Relaxed structures from a DFT study of Ar on Ir's site at the 1/2⟨110⟩ edge dislocation in Ir (Fm-3m)

They can include metastable forms and reference structures, such as a clean host or a free molecule. Learned potentials proposed many of the starting structures, and made any amorphous part.

The defect in the dipole's cell (ArIr743), relaxed in PBEsol with the first 496 atoms held:
744
Lattice="42.242 0 0 0.0701 26.5451 2.3458 0 0 9.383" pbc="T T T"
Ir 19.674 1.133 0.743
Ir 2.668 1.22 0.73
Ir 16.853 1.278 0.72
Ir 5.489 1.352 0.706
Ir 8.315 1.439 0.677
Ir 11.181 1.449 0.669
Ir 14.026 1.4 0.69
Ir 28.224 7.383 0.734
Ir 30.926 7.353 0.733
Ir 33.63 7.372 0.733
Ir 36.332 7.435 0.734
Ir 25.526 7.457 0.736
Ir 39.026 7.532 0.736
Ir 22.84 7.565 0.741
Ir 41.702 7.654 0.747
Ir 36.507 0.834 0.788
Ir 39.303 0.955 0.769
Ir 42.103 1.085 0.75
Ir 20.177 7.7 0.76
Ir 2.107 7.796 0.775
Ir 17.555 7.863 0.803
Ir 4.707 7.96 0.83
Ir 7.276 8.044 0.896
Ir 9.841 8.022 0.949
Ir 12.414 8.031 0.931
Ir 14.977 8.009 0.867
Ir 6.8 3.602 1.431
Ir 9.733 3.622 1.377
Ir 12.665 3.618 1.392
Ir 23.969 3.109 1.533
Ir 37.836 3.08 1.538
Ir 21.181 3.238 1.515
Ir 40.616 3.198 1.523
Ir 1.162 3.329 1.503
Ir 18.383 3.382 1.49
Ir 3.962 3.468 1.474
Ir 15.565 3.534 1.456
Ir 34.949 9.616 1.505
Ir 37.622 9.698 1.511
Ir 40.283 9.813 1.522
Ir 0.686 9.95 1.541
Ir 40.096 16.521 1.542
Ir 29.52 2.937 1.554
Ir 32.292 2.931 1.555
Ir 35.063 2.984 1.55
Ir 18.97 10.005 1.554
Ir 3.313 10.1 1.57
Ir 5.931 10.223 1.606
Ir 13.737 10.248 1.623
Ir 16.351 10.158 1.589
Ir 8.541 10.271 1.633
Ir 11.137 10.272 1.638
Ir 0.492 16.664 1.564
Ir 3.149 16.787 1.577
Ir 5.818 16.881 1.584
Ir 8.494 16.936 1.588
Ir 11.169 16.945 1.59
Ir 13.844 16.908 1.586
Ir 8.284 5.759 2.011
Ir 11.192 5.761 1.983
Ir 14.15 5.728 2.069
Ir 17.116 5.632 2.23
Ir 5.264 5.703 2.182
Ir 30.916 5.138 2.314
Ir 25.435 5.249 2.306
Ir 28.178 5.171 2.312
Ir 33.652 5.159 2.313
Ir 36.393 5.227 2.308
Ir 39.138 5.327 2.3
Ir 22.684 5.359 2.296
Ir 41.892 5.447 2.288
Ir 19.923 5.49 2.277
Ir 2.424 5.579 2.26
Ir 36.253 11.873 2.282
Ir 38.904 11.98 2.296
Ir 41.544 12.115 2.315
Ir 1.937 12.261 2.339
Ir 38.68 18.671 2.3
Ir 41.312 18.822 2.337
Ir 40.864 25.39 2.347
Ir 1.424 25.523 2.329
Ir 4.221 25.648 2.309
Ir 18.241 25.573 2.321
Ir 7.017 25.749 2.291
Ir 15.44 25.696 2.301
Ir 9.823 25.798 2.282
Ir 12.638 25.779 2.285
Ir 17.726 12.317 2.352
Ir 4.569 12.395 2.368
Ir 15.094 12.433 2.383
Ir 7.204 12.476 2.398
Ir 9.835 12.503 2.415
Ir 12.462 12.49 2.409
Ir 1.739 18.95 2.353
Ir 4.428 19.056 2.357
Ir 7.128 19.131 2.358
Ir 15.235 19.091 2.356
Ir 9.832 19.166 2.358
Ir 12.534 19.152 2.358
Ir 38.052 25.254 2.368
Ir 6.901 1.404 3.036
Ir 12.611 1.437 3.022
Ir 9.741 1.451 3.015
Ir 35.109 0.785 3.143
Ir 37.904 0.892 3.124
Ir 40.702 1.019 3.105
Ir 1.263 1.153 3.086
Ir 18.266 1.205 3.077
Ir 4.078 1.289 3.065
Ir 15.44 1.345 3.052
Ir 26.874 7.415 3.08
Ir 29.575 7.362 3.079
Ir 32.278 7.357 3.079
Ir 34.981 7.399 3.079
Ir 24.181 7.507 3.083
Ir 37.68 7.48 3.08
Ir 21.505 7.63 3.094
Ir 40.367 7.59 3.086
Ir 0.788 7.722 3.104
Ir 18.86 7.777 3.123
Ir 3.413 7.877 3.145
Ir 37.529 14.145 3.074
Ir 40.161 14.284 3.102
Ir 0.554 14.429 3.126
Ir 3.196 14.561 3.144
Ir 16.465 14.604 3.149
Ir 0.226 21.094 3.146
Ir 2.979 21.211 3.135
Ir 5.723 21.307 3.128
Ir 13.938 21.339 3.125
Ir 8.463 21.368 3.123
Ir 11.2 21.38 3.123
Ir 16.264 7.949 3.179
Ir 5.994 8.019 3.209
Ir 13.695 8.034 3.247
Ir 5.849 14.661 3.157
Ir 8.505 14.715 3.168
Ir 11.159 14.723 3.171
Ir 13.813 14.687 3.163
Ir 39.701 20.963 3.17
Ir 8.557 8.041 3.273
Ir 11.129 8.018 3.297
Ir 8.262 3.624 3.741
Ir 11.193 3.619 3.722
Ir 19.783 3.308 3.849
Ir 2.56 3.398 3.836
Ir 5.374 3.54 3.803
Ir 16.979 3.456 3.82
Ir 14.134 3.597 3.773
Ir 33.611 9.59 3.849
Ir 30.906 2.926 3.9
Ir 33.677 2.951 3.899
Ir 36.449 3.028 3.89
Ir 25.36 3.052 3.886
Ir 39.225 3.137 3.877
Ir 22.576 3.172 3.871
Ir 42.009 3.262 3.859
Ir 36.286 9.652 3.853
Ir 38.954 9.752 3.861
Ir 20.285 9.927 3.886
Ir 41.608 9.879 3.876
Ir 2.001 10.024 3.9
Ir 17.659 10.085 3.916
Ir 4.623 10.17 3.934
Ir 38.783 16.446 3.872
Ir 41.413 16.594 3.9
Ir 1.818 16.728 3.917
Ir 4.482 16.838 3.927
Ir 7.156 16.914 3.933
Ir 9.832 16.946 3.935
Ir 12.507 16.933 3.934
Ir 15.18 16.873 3.929
Ir 40.962 23.214 3.93
Ir 1.507 23.342 3.911
Ir 4.286 23.459 3.897
Ir 7.058 23.548 3.886
Ir 15.374 23.501 3.892
Ir 9.83 23.593 3.882
Ir 12.601 23.575 3.884
Ir 15.043 10.213 3.953
Ir 7.238 10.257 3.968
Ir 9.84 10.274 3.984
Ir 12.435 10.265 3.979
Ir 38.165 23.075 3.957
Ir 9.744 5.763 4.33
Ir 6.777 5.737 4.43
Ir 12.648 5.752 4.35
Ir 15.676 5.691 4.517
Ir 24.061 5.301 4.647
Ir 37.765 5.274 4.65
Ir 21.305 5.423 4.634
Ir 40.514 5.385 4.641
Ir 1.031 5.513 4.623
Ir 3.833 5.646 4.58
Ir 18.526 5.561 4.604
Ir 37.58 11.921 4.634
Ir 5.619 25.703 4.646
Ir 14.04 25.745 4.637
Ir 8.418 25.781 4.63
Ir 11.232 25.798 4.628
Ir 29.547 5.148 4.66
Ir 32.284 5.142 4.66
Ir 26.807 5.205 4.655
Ir 35.022 5.188 4.657
Ir 40.225 12.045 4.651
Ir 0.62 12.187 4.672
Ir 3.253 12.332 4.699
Ir 5.886 12.443 4.729
Ir 16.41 12.382 4.713
Ir 13.778 12.468 4.744
Ir 39.99 18.75 4.668
Ir 0.401 18.888 4.692
Ir 3.081 19.006 4.701
Ir 5.777 19.098 4.703
Ir 13.885 19.127 4.703
Ir 8.48 19.154 4.704
Ir 11.183 19.165 4.704
Ir 36.641 25.188 4.726
Ir 39.46 25.323 4.703
Ir 42.266 25.457 4.684
Ir 2.823 25.587 4.665
Ir 16.84 25.638 4.656
Ir 8.52 12.495 4.755
Ir 11.148 12.501 4.761
Ir 19.675 1.132 5.434
Ir 42.103 1.085 5.442
Ir 2.668 1.22 5.422
Ir 16.853 1.279 5.411
Ir 5.489 1.353 5.398
Ir 8.315 1.439 5.369
Ir 11.181 1.449 5.36
Ir 14.027 1.4 5.381
Ir 28.224 7.383 5.425
Ir 30.926 7.353 5.424
Ir 33.63 7.372 5.425
Ir 36.332 7.435 5.425
Ir 25.526 7.457 5.427
Ir 39.026 7.532 5.428
Ir 22.84 7.565 5.433
Ir 41.702 7.653 5.439
Ir 38.845 14.211 5.434
Ir 36.507 0.834 5.479
Ir 39.303 0.955 5.46
Ir 20.177 7.7 5.451
Ir 2.107 7.796 5.467
Ir 17.555 7.863 5.494
Ir 4.706 7.96 5.521
Ir 41.478 14.357 5.46
Ir 1.874 14.498 5.481
Ir 4.521 14.617 5.497
Ir 7.177 14.694 5.509
Ir 9.832 14.725 5.517
Ir 12.485 14.711 5.514
Ir 15.139 14.652 5.502
Ir 38.296 20.897 5.538
Ir 41.089 21.03 5.501
Ir 1.604 21.155 5.486
Ir 4.352 21.263 5.477
Ir 7.094 21.343 5.471
Ir 15.309 21.3 5.474
Ir 9.832 21.38 5.468
Ir 12.568 21.366 5.469
Ir 7.276 8.044 5.588
Ir 9.841 8.022 5.641
Ir 12.414 8.031 5.622
Ir 14.977 8.009 5.559
Ir 15.564 3.534 6.148
Ir 6.8 3.602 6.122
Ir 9.733 3.622 6.068
Ir 12.665 3.618 6.084
Ir 29.52 2.937 6.245
Ir 32.292 2.931 6.246
Ir 35.063 2.984 6.241
Ir 23.969 3.109 6.225
Ir 37.836 3.08 6.229
Ir 21.181 3.238 6.207
Ir 40.616 3.198 6.214
Ir 1.162 3.329 6.194
Ir 18.384 3.381 6.181
Ir 3.962 3.468 6.166
Ir 34.949 9.616 6.197
Ir 37.622 9.698 6.203
Ir 40.283 9.813 6.213
Ir 0.686 9.95 6.232
Ir 18.97 10.005 6.245
Ir 40.096 16.521 6.234
Ir 2.897 23.403 6.249
Ir 16.763 23.449 6.244
Ir 5.673 23.508 6.236
Ir 13.988 23.544 6.232
Ir 8.444 23.577 6.229
Ir 11.215 23.592 6.228
Ir 3.313 10.1 6.262
Ir 5.931 10.223 6.298
Ir 13.737 10.248 6.314
Ir 16.351 10.158 6.28
Ir 8.541 10.271 6.324
Ir 11.137 10.272 6.33
Ir 0.492 16.664 6.256
Ir 3.149 16.787 6.269
Ir 5.818 16.881 6.276
Ir 8.494 16.936 6.28
Ir 11.169 16.945 6.281
Ir 13.844 16.908 6.277
Ir 39.565 23.145 6.288
Ir 0.115 23.28 6.266
Ir 8.284 5.759 6.702
Ir 11.192 5.761 6.675
Ir 14.15 5.728 6.76
Ir 17.116 5.632 6.922
Ir 5.264 5.703 6.873
Ir 30.916 5.138 7.006
Ir 25.435 5.249 6.998
Ir 28.178 5.17 7.004
Ir 33.652 5.159 7.005
Ir 36.393 5.227 7
Ir 39.138 5.327 6.992
Ir 22.684 5.359 6.987
Ir 41.892 5.447 6.98
Ir 19.923 5.49 6.968
Ir 2.424 5.579 6.952
Ir 36.253 11.873 6.973
Ir 38.904 11.98 6.988
Ir 41.544 12.115 7.006
Ir 1.936 12.261 7.031
Ir 17.726 12.317 7.043
Ir 38.68 18.671 6.992
Ir 41.312 18.822 7.029
Ir 1.739 18.95 7.044
Ir 4.428 19.056 7.048
Ir 7.128 19.131 7.049
Ir 15.235 19.091 7.048
Ir 9.832 19.166 7.05
Ir 12.534 19.152 7.049
Ir 40.864 25.39 7.039
Ir 1.424 25.523 7.02
Ir 4.221 25.648 7.001
Ir 18.241 25.573 7.013
Ir 7.017 25.749 6.983
Ir 15.441 25.696 6.992
Ir 9.823 25.798 6.973
Ir 12.638 25.779 6.977
Ir 4.569 12.395 7.059
Ir 15.094 12.433 7.075
Ir 7.204 12.476 7.089
Ir 9.835 12.503 7.106
Ir 12.462 12.49 7.101
Ir 38.052 25.254 7.06
Ir 15.44 1.345 7.743
Ir 6.901 1.405 7.728
Ir 12.611 1.437 7.714
Ir 9.741 1.451 7.706
Ir 35.109 0.785 7.834
Ir 37.904 0.892 7.816
Ir 40.702 1.019 7.797
Ir 1.264 1.153 7.778
Ir 18.266 1.205 7.769
Ir 4.078 1.289 7.756
Ir 26.874 7.415 7.772
Ir 29.575 7.362 7.77
Ir 32.278 7.357 7.77
Ir 34.981 7.399 7.771
Ir 24.181 7.507 7.775
Ir 37.68 7.48 7.772
Ir 21.505 7.63 7.786
Ir 40.367 7.59 7.777
Ir 0.788 7.722 7.796
Ir 18.86 7.777 7.815
Ir 3.413 7.877 7.837
Ir 37.529 14.145 7.766
Ir 40.161 14.284 7.794
Ir 0.554 14.429 7.817
Ir 3.196 14.561 7.835
Ir 16.465 14.604 7.841
Ir 5.849 14.661 7.849
Ir 0.226 21.094 7.838
Ir 2.979 21.211 7.827
Ir 5.723 21.307 7.819
Ir 13.938 21.339 7.817
Ir 8.463 21.368 7.815
Ir 11.2 21.38 7.814
Ir 16.264 7.949 7.87
Ir 5.994 8.019 7.9
Ir 13.695 8.034 7.938
Ir 8.505 14.715 7.86
Ir 11.159 14.723 7.863
Ir 13.813 14.687 7.855
Ir 39.701 20.963 7.862
Ir 8.558 8.041 7.964
Ir 11.129 8.018 7.988
Ir 8.262 3.625 8.433
Ir 11.194 3.619 8.413
Ir 19.783 3.308 8.541
Ir 2.56 3.398 8.527
Ir 5.374 3.54 8.494
Ir 16.979 3.456 8.511
Ir 14.134 3.597 8.465
Ir 33.611 9.59 8.54
Ir 36.286 9.652 8.545
Ir 30.906 2.926 8.592
Ir 33.677 2.951 8.591
Ir 36.449 3.028 8.582
Ir 25.359 3.052 8.578
Ir 39.225 3.137 8.568
Ir 22.576 3.172 8.562
Ir 42.009 3.262 8.551
Ir 38.954 9.752 8.553
Ir 20.285 9.927 8.577
Ir 41.608 9.879 8.567
Ir 2.001 10.024 8.591
Ir 17.659 10.085 8.608
Ir 4.623 10.17 8.625
Ir 15.043 10.213 8.644
Ir 38.783 16.446 8.564
Ir 41.413 16.594 8.592
Ir 1.818 16.728 8.609
Ir 4.482 16.838 8.619
Ir 7.156 16.914 8.624
Ir 9.832 16.946 8.627
Ir 12.507 16.933 8.625
Ir 15.18 16.873 8.62
Ir 38.165 23.075 8.649
Ir 40.962 23.214 8.622
Ir 1.507 23.342 8.603
Ir 4.286 23.459 8.588
Ir 7.058 23.548 8.577
Ir 15.374 23.501 8.583
Ir 9.83 23.593 8.574
Ir 12.601 23.575 8.575
Ir 7.238 10.257 8.659
Ir 9.84 10.274 8.675
Ir 12.435 10.265 8.671
Ir 9.744 5.764 9.022
Ir 12.648 5.752 9.041
Ir 6.776 5.737 9.122
Ir 15.676 5.691 9.209
Ir 26.807 5.205 9.347
Ir 35.022 5.188 9.348
Ir 24.061 5.301 9.339
Ir 37.765 5.274 9.342
Ir 21.305 5.423 9.326
Ir 40.515 5.385 9.332
Ir 1.031 5.513 9.315
Ir 3.833 5.646 9.271
Ir 18.526 5.561 9.295
Ir 37.58 11.921 9.326
Ir 40.225 12.045 9.342
Ir 16.84 25.638 9.348
Ir 5.619 25.703 9.337
Ir 14.04 25.745 9.329
Ir 8.418 25.781 9.322
Ir 11.232 25.798 9.319
Ir 29.547 5.148 9.351
Ir 32.284 5.142 9.352
Ir 0.62 12.187 9.363
Ir 3.253 12.332 9.39
Ir 5.886 12.443 9.421
Ir 16.41 12.382 9.404
Ir 8.52 12.495 9.446
Ir 13.777 12.468 9.436
Ir 39.99 18.75 9.36
Ir 0.401 18.888 9.384
Ir 3.081 19.006 9.393
Ir 5.777 19.098 9.395
Ir 13.885 19.127 9.395
Ir 8.48 19.154 9.395
Ir 11.183 19.165 9.395
Ir 36.641 25.188 9.417
Ir 39.46 25.323 9.395
Ir 42.266 25.457 9.375
Ir 2.823 25.587 9.356
Ir 11.148 12.501 9.452
Ir 38.845 14.211 10.126
Ir 41.478 14.357 10.152
Ir 1.874 14.498 10.172
Ir 4.521 14.617 10.188
Ir 7.177 14.694 10.201
Ir 9.832 14.725 10.209
Ir 12.485 14.711 10.206
Ir 15.139 14.652 10.194
Ir 38.296 20.897 10.23
Ir 41.089 21.03 10.192
Ir 1.604 21.155 10.178
Ir 4.352 21.263 10.168
Ir 7.094 21.343 10.162
Ir 15.309 21.3 10.166
Ir 9.832 21.38 10.16
Ir 12.568 21.366 10.161
Ir 2.897 23.403 10.941
Ir 16.763 23.449 10.936
Ir 5.673 23.508 10.928
Ir 13.988 23.544 10.924
Ir 8.444 23.577 10.92
Ir 11.215 23.592 10.92
Ir 39.565 23.145 10.979
Ir 0.115 23.28 10.957
Ir 30.897 0.72 0.806
Ir 28.089 0.766 0.795
Ir 33.713 0.752 0.805
Ir 25.284 0.859 0.781
Ir 22.477 0.998 0.766
Ir 29.638 16.263 1.441
Ir 26.747 3.002 1.546
Ir 26.924 9.631 1.508
Ir 29.598 9.579 1.504
Ir 32.274 9.574 1.502
Ir 24.256 9.725 1.516
Ir 21.603 9.852 1.53
Ir 32.244 16.242 1.452
Ir 27.043 16.27 1.502
Ir 34.854 16.271 1.472
Ir 24.445 16.413 1.512
Ir 37.471 16.373 1.507
Ir 21.811 16.562 1.552
Ir 19.171 16.709 1.57
Ir 16.514 16.827 1.579
Ir 30.952 18.51 2.135
Ir 28.388 18.444 2.241
Ir 33.526 18.465 2.172
Ir 36.091 18.516 2.237
Ir 28.289 11.816 2.273
Ir 30.942 11.793 2.266
Ir 33.596 11.809 2.271
Ir 25.633 11.889 2.287
Ir 22.988 12.014 2.303
Ir 20.354 12.162 2.325
Ir 25.782 18.514 2.335
Ir 23.224 18.713 2.327
Ir 20.59 18.866 2.35
Ir 21.049 25.435 2.341
Ir 17.923 18.993 2.354
Ir 29.526 25.078 2.406
Ir 32.414 25.083 2.422
Ir 35.235 25.134 2.393
Ir 26.697 25.15 2.39
Ir 23.862 25.29 2.362
Ir 29.632 14.022 3.028
Ir 32.26 14.015 3.024
Ir 34.894 14.052 3.043
Ir 29.494 0.736 3.149
Ir 26.687 0.805 3.134
Ir 23.885 0.923 3.118
Ir 21.079 1.062 3.1
Ir 27.001 14.054 3.062
Ir 24.369 14.172 3.084
Ir 21.739 14.325 3.112
Ir 19.107 14.477 3.133
Ir 19.427 21.14 3.144
Ir 16.681 21.254 3.134
Ir 32.307 0.727 3.15
Ir 36.878 20.833 3.229
Ir 22.189 21.004 3.166
Ir 27.963 20.78 3.331
Ir 25.008 20.865 3.26
Ir 30.99 20.769 3.443
Ir 33.884 20.765 3.39
Ir 30.935 9.572 3.848
Ir 28.353 16.25 3.823
Ir 30.954 16.239 3.795
Ir 33.551 16.248 3.804
Ir 36.164 16.312 3.835
Ir 28.134 2.964 3.896
Ir 28.26 9.6 3.852
Ir 25.589 9.672 3.858
Ir 22.928 9.786 3.868
Ir 25.74 16.322 3.857
Ir 23.119 16.476 3.884
Ir 20.491 16.637 3.907
Ir 17.843 16.772 3.921
Ir 20.94 23.259 3.927
Ir 18.153 23.391 3.907
Ir 29.475 22.896 4.016
Ir 35.338 22.939 3.991
Ir 26.576 22.967 3.998
Ir 23.73 23.115 3.957
Ir 32.449 22.903 4.052
Ir 29.682 18.494 4.477
Ir 32.25 18.487 4.485
Ir 34.808 18.478 4.547
Ir 29.616 11.799 4.614
Ir 32.269 11.795 4.614
Ir 34.925 11.835 4.622
Ir 24.31 11.946 4.641
Ir 26.961 11.857 4.623
Ir 27.102 18.501 4.56
Ir 24.515 18.616 4.643
Ir 37.381 18.587 4.617
Ir 21.669 12.084 4.659
Ir 19.04 12.241 4.683
Ir 21.91 18.791 4.68
Ir 19.261 18.931 4.697
Ir 16.581 19.046 4.702
Ir 28.115 25.11 4.747
Ir 25.274 25.216 4.719
Ir 22.454 25.364 4.698
Ir 19.643 25.505 4.677
Ir 30.962 25.068 4.756
Ir 33.827 25.097 4.755
Ir 28.318 14.037 5.39
Ir 30.947 14.017 5.367
Ir 33.577 14.028 5.377
Ir 25.683 14.112 5.42
Ir 36.212 14.091 5.404
Ir 23.051 14.245 5.441
Ir 30.907 0.729 5.5
Ir 28.088 0.762 5.488
Ir 33.712 0.751 5.493
Ir 25.288 0.858 5.475
Ir 22.485 0.991 5.454
Ir 20.423 14.403 5.469
Ir 17.787 14.545 5.487
Ir 23.576 20.93 5.53
Ir 20.808 21.074 5.502
Ir 18.057 21.2 5.485
Ir 26.602 20.821 5.718
Ir 29.52 20.782 5.732
Ir 35.403 20.793 5.654
Ir 32.419 20.757 5.781
Ir 32.252 16.242 6.144
Ir 26.747 3.002 6.237
Ir 26.924 9.631 6.199
Ir 29.599 9.58 6.194
Ir 32.273 9.576 6.194
Ir 24.255 9.724 6.207
Ir 21.604 9.853 6.222
Ir 29.657 16.244 6.157
Ir 27.051 16.302 6.197
Ir 34.857 16.271 6.163
Ir 24.43 16.396 6.218
Ir 37.472 16.373 6.2
Ir 21.809 16.562 6.244
Ir 19.17 16.708 6.261
Ir 16.513 16.827 6.272
Ir 25.153 23.018 6.307
Ir 36.76 23.006 6.317
Ir 22.339 23.186 6.285
Ir 19.547 23.327 6.262
Ir 30.972 22.909 6.384
Ir 33.905 22.903 6.372
Ir 28.061 22.956 6.361
Ir 28.416 18.509 6.781
Ir 30.962 18.502 6.805
Ir 25.82 18.536 6.896
Ir 33.529 18.473 6.86
Ir 36.092 18.518 6.931
Ir 28.287 11.812 6.966
Ir 30.938 11.8 6.959
Ir 33.596 11.81 6.962
Ir 25.635 11.884 6.98
Ir 22.991 12.022 6.998
Ir 20.354 12.161 7.016
Ir 23.24 18.714 7.006
Ir 20.593 18.863 7.033
Ir 17.926 18.993 7.047
Ir 21.047 25.435 7.034
Ir 29.549 25.094 7.11
Ir 32.402 25.077 7.102
Ir 35.236 25.135 7.086
Ir 26.69 25.156 7.072
Ir 23.87 25.283 7.052
Ir 29.635 14.016 7.72
Ir 32.263 14.014 7.715
Ir 27.001 14.069 7.744
Ir 34.894 14.053 7.735
Ir 29.491 0.732 7.839
Ir 32.316 0.737 7.848
Ir 26.688 0.803 7.829
Ir 23.885 0.923 7.811
Ir 21.081 1.061 7.791
Ir 24.365 14.161 7.773
Ir 21.738 14.326 7.803
Ir 19.108 14.478 7.824
Ir 19.433 21.139 7.836
Ir 16.68 21.254 7.824
Ir 24.968 20.84 7.896
Ir 36.883 20.834 7.922
Ir 22.187 21.004 7.867
Ir 28.182 20.907 8.004
Ir 30.959 20.753 8.132
Ir 33.894 20.769 8.082
Ir 28.261 9.598 8.543
Ir 30.936 9.571 8.538
Ir 25.589 9.671 8.549
Ir 28.349 16.244 8.501
Ir 30.951 16.234 8.487
Ir 33.55 16.248 8.496
Ir 25.74 16.301 8.54
Ir 36.162 16.315 8.528
Ir 28.134 2.966 8.586
Ir 22.927 9.784 8.558
Ir 23.125 16.48 8.575
Ir 20.493 16.638 8.598
Ir 17.845 16.773 8.614
Ir 23.743 23.112 8.641
Ir 20.943 23.258 8.619
Ir 18.153 23.39 8.598
Ir 26.56 22.946 8.665
Ir 32.421 22.899 8.732
Ir 35.346 22.939 8.684
Ir 29.6 22.944 8.767
Ir 29.678 18.485 9.172
Ir 32.225 18.475 9.178
Ir 34.793 18.479 9.237
Ir 29.615 11.796 9.306
Ir 32.27 11.794 9.305
Ir 34.925 11.835 9.313
Ir 24.309 11.944 9.334
Ir 26.96 11.854 9.317
Ir 24.522 18.605 9.341
Ir 37.381 18.589 9.309
Ar 27.143 18.802 9.269
Ir 21.669 12.084 9.351
Ir 19.039 12.241 9.375
Ir 21.929 18.79 9.371
Ir 19.28 18.933 9.39
Ir 16.581 19.046 9.393
Ir 28.104 25.099 9.429
Ir 33.822 25.094 9.442
Ir 25.279 25.217 9.411
Ir 22.454 25.363 9.387
Ir 19.643 25.504 9.369
Ir 30.992 25.095 9.467
Ir 28.318 14.037 10.078
Ir 30.946 14.012 10.06
Ir 33.576 14.029 10.069
Ir 25.685 14.114 10.107
Ir 36.212 14.091 10.096
Ir 23.055 14.248 10.135
Ir 20.426 14.404 10.161
Ir 17.787 14.545 10.179
Ir 23.599 20.932 10.23
Ir 20.804 21.072 10.193
Ir 18.051 21.198 10.174
Ir 35.392 20.792 10.349
Ir 26.363 20.897 10.365
Ir 29.55 20.754 10.479
Ir 32.424 20.755 10.459
Ir 28.028 22.9 11.028
Ir 36.759 23.004 11.009
Ir 25.144 23.052 11.02
Ir 22.335 23.186 10.975
Ir 19.547 23.325 10.954
Ir 31 22.912 11.107
Ir 33.893 22.905 11.056
